Relaxed crystal structures

Ir5In2Sn5 (I4mm), relaxed in r2SCAN:
{"group": "I4mm", "cell": {"a": 8.595, "c": 6.467}, "sites": [["Ir", "2a", 0, 0, 0], ["Ir", "8d", 0.2375, 0, 0.3194], ["In", "4b", 0, 0.5, 0.0798], ["Sn", "2a", 0, 0, 0.6017], ["Sn", "8c", 0.2167, 0.2167, 0.991]]}

Ir5Sn7 (I4mm), relaxed in r2SCAN:
{"group": "I4mm", "cell": {"a": 8.577, "c": 6.504}, "sites": [["Ir", "2a", 0, 0, 0], ["Ir", "8d", 0.2448, 0, 0.3243], ["Sn", "4b", 0, 0.5, 0.085], ["Sn", "2a", 0, 0, 0.5998], ["Sn", "8c", 0.2149, 0.2149, 0.9936]]}

Au2HgIn2Sn (R3m), relaxed in r2SCAN:
{"group": "R3m", "cell": {"a": 4.661, "c": 23.039}, "sites": [["Au", "3a", 0, 0, 0], ["Au", "3a", 0, 0, 0.4923], ["Hg", "3a", 0, 0, 0.6188], ["In", "3a", 0, 0, 0.3666], ["In", "3a", 0, 0, 0.8761], ["Sn", "3a", 0, 0, 0.1221]]}

Mg2In6Sn (P-1), relaxed in r2SCAN:
{"group": "P-1", "cell": {"a": 4.689, "b": 7.23, "c": 7.065, "alpha": 97.6, "beta": 101.63, "gamma": 100.44}, "sites": [["Mg", "2i", 0.3199, 0.6722, 0.0031], ["In", "2i", 0.1022, 0.2985, 0.6824], ["In", "2i", 0.2961, 0.402, 0.3024], ["In", "2i", 0.3722, 0.9346, 0.6701], ["Sn", "1a", 0, 0, 0]]}

CdIn2SnAs4 (I-42m), relaxed in r2SCAN:
{"group": "I-42m", "cell": {"a": 6.126, "c": 12.118}, "sites": [["Cd", "2a", 0, 0, 0], ["In", "4d", 0, 0.5, 0.25], ["Sn", "2b", 0, 0, 0.5], ["As", "8i", 0.2478, 0.2478, 0.3756]]}

Y2NiIn2Sn4 (Cmmm), relaxed in r2SCAN:
{"group": "Cmmm", "cell": {"a": 4.325, "b": 22.888, "c": 4.387}, "sites": [["Y", "4i", 0, 0.1783, 0], ["Ni", "2c", 0.5, 0, 0.5], ["In", "4j", 0, 0.0685, 0.5], ["Sn", "4i", 0, 0.4334, 0], ["Sn", "4j", 0, 0.2947, 0.5]]}

YInSn2 (Cmmm), relaxed in r2SCAN:
{"group": "Cmmm", "cell": {"a": 4.304, "b": 22.117, "c": 4.486}, "sites": [["Y", "4i", 0, 0.1764, 0], ["In", "4j", 0, 0.0679, 0.5], ["Sn", "4i", 0, 0.4349, 0], ["Sn", "4j", 0, 0.2971, 0.5]]}

Au2HgIn2Sn (P-4m2), relaxed in r2SCAN:
{"group": "P-4m2", "cell": {"a": 4.661, "c": 6.635}, "sites": [["Au", "2g", 0, 0.5, 0.2562], ["Hg", "1a", 0, 0, 0], ["In", "1b", 0.5, 0.5, 0], ["Sn", "1c", 0.5, 0.5, 0.5], ["In", "1d", 0, 0, 0.5]]}
